Relaxed surfaces of Sr2Zr7O16 (R-3)

Miller indices refer to the conventional cell with roughly a = 6.4 Å, c = 26.9 Å. A slab's termination, or an adsorbate's site, needn't be the most stable one. Unless it was free, the lattice is the bulk crystal's, which may come from another functional.

A (11-23) slab (64 O, 8 Sr and 28 Zr atoms), relaxed in r2SCAN+rVV10:
100
Lattice="9.6597 0 0 2.1205 10.8813 0 0 0 26.4089" pbc="T T F"
O 3.386 1.28 7.695
O 6.395 2.482 7.704
O 7.867 9.846 7.733
O 2.422 10.843 7.652
O 4.948 8.586 7.789
O 3.997 4.72 8.242
O 1.735 6.832 8.184
O 1.072 3.886 8.256
Zr 5.393 0.847 8.444
Zr 4.137 10.564 8.441
Sr 8.91 2.053 8.547
Sr 10.365 9.276 8.56
Zr 3.682 7.026 8.676
Zr 2.824 3.021 8.75
Zr 5.94 4.167 8.815
Zr 9.76 5.649 8.82
Zr 6.798 8.449 8.777
O 8.02 4.47 8.94
O 8.628 7.404 8.909
O 5.736 6.462 9.167
O 3.178 8.924 9.546
O 7.054 0.511 9.631
O 1.642 1.43 9.568
O 4.791 2.49 9.701
O 6.119 10.357 9.661
O 10.092 5.607 10.746
O 3.43 6.637 10.671
O 2.732 3.529 10.815
O 5.931 4.476 10.83
O 6.677 8.165 10.818
O 9.118 1.697 11.18
O 10.645 9.499 11.195
Zr 5.535 6.477 11.406
Zr 1.443 1.719 11.59
Zr 2.831 8.715 11.61
O 3.845 10.5 11.62
Zr 7.499 0.414 11.653
Sr 8.246 4.03 11.704
Sr 8.955 7.703 11.727
Zr 4.709 3.055 11.803
Zr 5.948 9.944 11.77
Zr 2.105 5.248 12.019
O 3.561 1.278 12.192
O 6.515 2.206 12.187
O 7.98 10.099 12.183
O 0.936 3.59 12.523
O 1.694 7.199 12.542
O 4.8 8.181 12.492
O 4.138 5.046 12.619
O 7.075 6.148 12.665
O 8.003 0.326 13.744
O 1.281 1.428 13.79
O 4.483 2.884 13.886
O 2.739 9.174 13.917
O 5.845 10.156 13.867
O 8.564 4.268 14.222
O 1.857 5.196 14.217
O 9.219 7.256 14.226
Zr 3.314 1.226 14.39
Zr 0.709 3.419 14.606
Zr 1.591 7.411 14.639
Sr 6.833 2.444 14.705
Sr 8.243 9.652 14.681
Zr 3.976 4.755 14.819
Zr 7.579 6.06 14.756
O 3.694 6.855 14.789
Zr 4.708 8.64 14.799
Zr 11.664 10.878 15.003
O 5.961 4.776 15.229
O 6.554 7.857 15.214
O 9.148 1.998 15.579
O 2.687 2.945 15.594
O 10.522 9.19 15.591
O 4.987 0.867 15.663
O 4.109 10.718 15.738
O 10.287 3.984 16.708
O 1.42 6.998 16.748
O 3.776 5.044 16.841
O 8.024 5.963 16.778
O 4.362 8.431 16.862
O 9.343 0.011 17.242
O 7.059 2.004 17.469
O 8.571 9.951 17.5
Zr 5.318 0.825 17.589
Zr 9.138 2.307 17.593
Zr 10.401 8.906 17.632
Zr 2.595 3.453 17.659
Zr 3.857 10.329 17.733
Sr 6.834 8.079 17.849
Sr 6.169 4.42 17.862
Zr 9.686 5.627 17.965
Zr 3.402 6.791 17.968
O 1.422 1.753 18.167
O 4.347 2.588 18.153
O 5.804 10.523 18.225
O 2.591 8.769 18.62
O 8.684 3.991 18.705
O 2.033 5.194 18.714
O 9.331 7.509 18.676
O 5.118 6.512 18.757
